Relaxed structures from a DFT study of CH3CH2CH2CH2 adsorbed on Si-terminated C54-TiSi2(111)

They can include metastable forms and reference structures, such as a clean host or a free molecule. Learned potentials proposed many of the starting structures, and made any amorphous part.

A slab (C4H9Si48Ti24), relaxed in rev-vdW-DF2 with the first 30 atoms held:
85
Lattice="11.8869 0 0 -3.2621 11.4608 0 0 0 25" pbc="T T F"
Si 0.07 2.651 6
Si 6.014 2.651 6
Si 2.945 6.471 6
Si 8.889 6.471 6
Si -0.123 10.292 6
Si 5.82 10.292 6
Si 3.042 1.896 6.934
Si 8.986 1.896 6.934
Si -0.026 5.716 6.934
Si 5.917 5.716 6.934
Si 2.849 9.536 6.934
Si 8.792 9.536 6.934
Ti 5.072 0.384 7.256
Ti 11.016 0.384 7.256
Ti 2.004 4.204 7.256
Ti 7.947 4.204 7.256
Ti -1.065 8.024 7.256
Ti 4.879 8.024 7.256
Ti -0.968 3.448 8.19
Ti 4.975 3.448 8.19
Ti 1.907 7.269 8.19
Ti 7.85 7.269 8.19
Ti -1.162 11.089 8.19
Ti 4.782 11.089 8.19
Si 1.062 1.936 8.512
Si 7.005 1.936 8.512
Si 3.937 5.757 8.512
Si 9.88 5.757 8.512
Si 0.868 9.577 8.512
Si 6.812 9.577 8.512
Si 4.003 1.211 9.462
Si 9.941 1.208 9.453
Si 0.919 5.026 9.454
Si 6.877 5.029 9.461
Si 3.808 8.846 9.462
Si -2.136 8.851 9.46
Si 2.922 3.448 9.736
Si 8.871 3.451 9.723
Si -0.145 7.274 9.735
Si 5.8 7.27 9.738
Si 2.73 11.089 9.736
Si 8.674 11.093 9.731
Si 5.903 2.698 10.541
Si 2.822 6.514 10.54
Si 8.778 6.522 10.546
Si -0.243 10.348 10.546
Si 5.701 10.339 10.545
Si -0.065 2.705 10.59
Ti 1.988 1.198 11.145
Ti 7.951 1.192 11.131
Ti -1.07 5.003 11.115
Ti 4.874 4.997 11.128
Ti 1.801 8.825 11.126
Ti 7.747 8.82 11.134
Ti 4.934 0.445 11.901
Ti 10.881 0.439 11.885
Ti 1.834 4.243 11.889
Ti 7.84 4.243 11.907
Ti -1.202 8.091 11.903
Ti 4.74 8.078 11.907
Si 3.809 2.746 12.271
Si 9.903 2.757 12.258
Si 0.747 6.564 12.261
Si 6.7 6.551 12.256
Si -2.314 10.392 12.262
Si 3.631 10.392 12.262
Si 6.148 2.61 12.9
Si 3.08 6.404 12.897
Si 9.035 6.419 12.907
Si 0.024 10.234 12.908
Si 5.967 10.243 12.908
Si 0.321 2.431 13.114
H -0.502 4.841 14.696
C 0.627 2.34 15.011
H 1.432 1.588 15.112
H 1.885 4.106 15.135
H -0.274 1.913 15.485
C 1.023 3.664 15.673
C -0.116 4.683 15.72
H 1.116 6.479 15.725
H -0.957 4.258 16.298
C 0.304 6.023 16.316
H -0.533 6.736 16.335
H 1.379 3.47 16.702
H 0.671 5.905 17.348

A slab (C4H9Si48Ti24), relaxed in rev-vdW-DF2 with the first 30 atoms held:
85
Lattice="11.8869 0 0 -3.2621 11.4608 0 0 0 25" pbc="T T F"
Si 0.07 2.651 6
Si 6.014 2.651 6
Si 2.945 6.471 6
Si 8.889 6.471 6
Si -0.123 10.292 6
Si 5.82 10.292 6
Si 3.042 1.896 6.934
Si 8.986 1.896 6.934
Si -0.026 5.716 6.934
Si 5.917 5.716 6.934
Si 2.849 9.536 6.934
Si 8.792 9.536 6.934
Ti 5.072 0.384 7.256
Ti 11.016 0.384 7.256
Ti 2.004 4.204 7.256
Ti 7.947 4.204 7.256
Ti -1.065 8.024 7.256
Ti 4.879 8.024 7.256
Ti -0.968 3.448 8.19
Ti 4.975 3.448 8.19
Ti 1.907 7.269 8.19
Ti 7.85 7.269 8.19
Ti -1.162 11.089 8.19
Ti 4.782 11.089 8.19
Si 1.062 1.936 8.512
Si 7.005 1.936 8.512
Si 3.937 5.757 8.512
Si 9.88 5.757 8.512
Si 0.868 9.577 8.512
Si 6.812 9.577 8.512
Si 4.002 1.211 9.462
Si 9.94 1.207 9.453
Si 0.919 5.027 9.455
Si 6.876 5.029 9.461
Si 3.808 8.846 9.462
Si -2.136 8.851 9.46
Si 2.922 3.448 9.736
Si 8.871 3.451 9.723
Si -0.145 7.274 9.735
Si 5.8 7.27 9.738
Si 2.73 11.089 9.736
Si 8.673 11.093 9.731
Si 5.902 2.698 10.541
Si 2.822 6.515 10.54
Si 8.778 6.522 10.545
Si -0.244 10.349 10.546
Si 5.701 10.339 10.546
Si -0.065 2.705 10.588
Ti 1.987 1.199 11.146
Ti 7.95 1.191 11.13
Ti -1.07 5.003 11.117
Ti 4.874 4.997 11.128
Ti 1.8 8.825 11.126
Ti 7.747 8.819 11.134
Ti 4.934 0.445 11.901
Ti 10.881 0.439 11.885
Ti 1.836 4.244 11.888
Ti 7.838 4.244 11.906
Ti -1.203 8.091 11.903
Ti 4.739 8.079 11.906
Si 3.809 2.746 12.272
Si 9.897 2.756 12.254
Si 0.747 6.564 12.261
Si 6.698 6.552 12.257
Si -2.314 10.391 12.263
Si 3.63 10.392 12.262
Si 6.148 2.61 12.899
Si 3.08 6.404 12.897
Si 9.032 6.421 12.906
Si 0.024 10.234 12.908
Si 5.967 10.244 12.908
Si 0.315 2.435 13.109
H -0.687 4.795 14.639
C 0.612 2.387 15.009
H 1.468 1.697 15.128
H 1.74 4.241 15.12
H -0.262 1.904 15.48
C 0.905 3.746 15.655
C -0.304 4.682 15.671
H 0.794 6.563 15.653
H -1.121 4.208 16.246
C 0.013 6.059 16.246
H -0.874 6.71 16.247
H 1.26 3.594 16.691
H 0.378 5.984 17.282

A slab (C4H9Si48Ti24), relaxed in rev-vdW-DF2 with the first 30 atoms held:
85
Lattice="11.8869 0 0 -3.2621 11.4608 0 0 0 25" pbc="T T F"
Si 0.07 2.651 6
Si 6.014 2.651 6
Si 2.945 6.471 6
Si 8.889 6.471 6
Si -0.123 10.292 6
Si 5.82 10.292 6
Si 3.042 1.896 6.934
Si 8.986 1.896 6.934
Si -0.026 5.716 6.934
Si 5.917 5.716 6.934
Si 2.849 9.536 6.934
Si 8.792 9.536 6.934
Ti 5.072 0.384 7.256
Ti 11.016 0.384 7.256
Ti 2.004 4.204 7.256
Ti 7.947 4.204 7.256
Ti -1.065 8.024 7.256
Ti 4.879 8.024 7.256
Ti -0.968 3.448 8.19
Ti 4.975 3.448 8.19
Ti 1.907 7.269 8.19
Ti 7.85 7.269 8.19
Ti -1.162 11.089 8.19
Ti 4.782 11.089 8.19
Si 1.062 1.936 8.512
Si 7.005 1.936 8.512
Si 3.937 5.757 8.512
Si 9.88 5.757 8.512
Si 0.868 9.577 8.512
Si 6.812 9.577 8.512
Si 9.933 1.201 9.449
Si 4.002 1.211 9.458
Si 0.925 5.03 9.459
Si 6.872 5.028 9.46
Si -2.141 8.849 9.457
Si 3.805 8.844 9.459
Si 2.918 3.449 9.736
Si 8.866 3.448 9.725
Si -0.15 7.272 9.732
Si 5.799 7.27 9.731
Si 2.73 11.088 9.733
Si 8.666 11.092 9.726
Si 5.905 2.703 10.543
Si 2.817 6.501 10.543
Si 8.764 6.52 10.543
Si -0.239 10.336 10.547
Si 5.694 10.333 10.548
Si -0.049 2.722 10.567
Ti 1.984 1.186 11.118
Ti 7.945 1.185 11.125
Ti -1.085 5.01 11.118
Ti 4.863 4.998 11.125
Ti 1.802 8.819 11.123
Ti 7.742 8.819 11.127
Ti 4.938 0.438 11.899
Ti 10.883 0.432 11.896
Ti 1.872 4.264 11.917
Ti 7.823 4.253 11.903
Ti -1.208 8.085 11.901
Ti 4.744 8.086 11.896
Si 3.827 2.735 12.227
Si 9.838 2.758 12.237
Si -2.314 10.375 12.244
Si 0.744 6.568 12.255
Si 6.694 6.558 12.259
Si 3.633 10.39 12.261
Si 0.278 2.418 12.935
Si 6.162 2.585 12.904
Si 9.032 6.419 12.902
Si 3.088 6.46 12.902
Si 0.019 10.244 12.913
Si 5.971 10.247 12.914
H 1.686 4.232 14.127
C 1.02 3.375 14.429
H 2.639 1.977 14.785
H 0.175 3.862 14.947
H 0.462 0.782 15.256
C 1.826 2.457 15.36
C 0.983 1.374 16.032
H 2.322 3.074 16.132
H -0.67 11.395 16.297
H 0.189 1.848 16.637
C 1.823 0.441 16.901
H -2.059 11.127 17.375
H 2.338 0.996 17.7

A slab (C4H9Si48Ti24), relaxed in rev-vdW-DF2 with the first 30 atoms held:
85
Lattice="11.8869 0 0 -3.2621 11.4608 0 0 0 25" pbc="T T F"
Si 0.07 2.651 6
Si 6.014 2.651 6
Si 2.945 6.471 6
Si 8.889 6.471 6
Si -0.123 10.292 6
Si 5.82 10.292 6
Si 3.042 1.896 6.934
Si 8.986 1.896 6.934
Si -0.026 5.716 6.934
Si 5.917 5.716 6.934
Si 2.849 9.536 6.934
Si 8.792 9.536 6.934
Ti 5.072 0.384 7.256
Ti 11.016 0.384 7.256
Ti 2.004 4.204 7.256
Ti 7.947 4.204 7.256
Ti -1.065 8.024 7.256
Ti 4.879 8.024 7.256
Ti -0.968 3.448 8.19
Ti 4.975 3.448 8.19
Ti 1.907 7.269 8.19
Ti 7.85 7.269 8.19
Ti -1.162 11.089 8.19
Ti 4.782 11.089 8.19
Si 1.062 1.936 8.512
Si 7.005 1.936 8.512
Si 3.937 5.757 8.512
Si 9.88 5.757 8.512
Si 0.868 9.577 8.512
Si 6.812 9.577 8.512
Si -2.145 8.841 9.45
Si 3.994 1.21 9.456
Si 9.94 1.207 9.461
Si 0.927 5.03 9.457
Si 6.874 5.023 9.458
Si 3.809 8.851 9.458
Si 8.867 3.449 9.732
Si 2.918 3.453 9.728
Si -0.152 7.275 9.727
Si 5.799 7.267 9.733
Si 2.725 11.089 9.738
Si 8.672 11.086 9.722
Si -0.058 2.701 10.54
Si 5.884 2.679 10.542
Si 2.83 6.516 10.545
Si 8.761 6.513 10.549
Si 5.71 10.342 10.543
Si -0.236 10.369 10.579
Ti 1.979 1.194 11.102
Ti 7.931 1.176 11.127
Ti -1.078 4.999 11.128
Ti 4.871 4.997 11.12
Ti 1.796 8.826 11.12
Ti 7.753 8.826 11.125
Ti 4.938 0.439 11.919
Ti 10.896 0.432 11.901
Ti 1.862 4.263 11.897
Ti 7.811 4.265 11.895
Ti -1.198 8.068 11.902
Ti 4.744 8.077 11.9
Si 3.813 2.746 12.246
Si 0.758 6.551 12.241
Si -2.231 10.401 12.228
Si 3.635 10.372 12.237
Si 9.759 2.735 12.259
Si 6.702 6.569 12.26
Si 0.208 2.607 12.899
Si 6.156 2.639 12.9
Si 3.092 6.414 12.91
Si 9.039 6.423 12.915
Si 0.111 10.021 12.947
Si 5.971 10.229 12.902
H 4.853 0.365 14.083
C 0.777 11.103 14.389
H 2.338 0.977 14.455
H 1.332 10.394 15.032
C 2.974 0.419 15.166
H 4.258 2.085 15.642
H -0.959 11.169 15.681
H 1.902 2.808 16.147
C 3.566 1.407 16.174
H 4.176 0.86 16.914
C 2.487 2.227 16.877
H 1.787 1.577 17.424
H 2.923 2.934 17.596

A slab (C4H9Si48Ti24), relaxed in rev-vdW-DF2 with the first 30 atoms held:
85
Lattice="11.8869 0 0 -3.2621 11.4608 0 0 0 25" pbc="T T F"
Si 0.07 2.651 6
Si 6.014 2.651 6
Si 2.945 6.471 6
Si 8.889 6.471 6
Si -0.123 10.292 6
Si 5.82 10.292 6
Si 3.042 1.896 6.934
Si 8.986 1.896 6.934
Si -0.026 5.716 6.934
Si 5.917 5.716 6.934
Si 2.849 9.536 6.934
Si 8.792 9.536 6.934
Ti 5.072 0.384 7.256
Ti 11.016 0.384 7.256
Ti 2.004 4.204 7.256
Ti 7.947 4.204 7.256
Ti -1.065 8.024 7.256
Ti 4.879 8.024 7.256
Ti -0.968 3.448 8.19
Ti 4.975 3.448 8.19
Ti 1.907 7.269 8.19
Ti 7.85 7.269 8.19
Ti -1.162 11.089 8.19
Ti 4.782 11.089 8.19
Si 1.062 1.936 8.512
Si 7.005 1.936 8.512
Si 3.937 5.757 8.512
Si 9.88 5.757 8.512
Si 0.868 9.577 8.512
Si 6.812 9.577 8.512
Si -2.139 8.851 9.449
Si 3.981 1.206 9.456
Si 9.944 1.21 9.46
Si 0.933 5.03 9.458
Si 6.877 5.025 9.462
Si 3.807 8.853 9.461
Si 8.87 3.45 9.734
Si 2.924 3.455 9.739
Si -0.145 7.27 9.725
Si 5.797 7.268 9.735
Si 2.719 11.094 9.738
Si 8.677 11.095 9.723
Si -0.04 2.702 10.545
Si 5.885 2.689 10.527
Si 2.825 6.526 10.548
Si 8.771 6.52 10.545
Si 5.718 10.348 10.544
Si -0.26 10.347 10.588
Ti 1.997 1.183 11.122
Ti 7.942 1.184 11.133
Ti -1.071 5 11.129
Ti 4.87 5.002 11.129
Ti 1.793 8.838 11.145
Ti 7.761 8.833 11.126
Ti 4.905 0.41 11.935
Ti 10.908 0.422 11.907
Ti 1.86 4.272 11.904
Ti 7.825 4.269 11.898
Ti -1.209 8.074 11.872
Ti 4.747 8.078 11.902
Si 3.65 10.381 12.21
Si 3.803 2.745 12.278
Si 9.77 2.731 12.258
Si 0.755 6.574 12.254
Si 6.705 6.571 12.258
Si -2.178 10.393 12.258
Si 0.218 2.595 12.906
Si 6.136 2.643 12.87
Si 3.09 6.419 12.91
Si 9.041 6.423 12.91
Si 5.979 10.225 12.905
Si 0.119 10.05 13.107
H 5.34 0.309 14.334
C 0.274 9.816 15.017
H 2.405 9.407 15.087
H -0.065 8.786 15.222
C 5.374 0.057 15.425
H -0.468 10.496 15.476
H 4.257 11.163 15.452
C 1.671 10.069 15.583
H 7.067 1.394 15.757
C 6.775 0.349 15.943
H 4.634 0.732 15.893
H 1.693 9.801 16.656
H 6.837 0.17 17.027
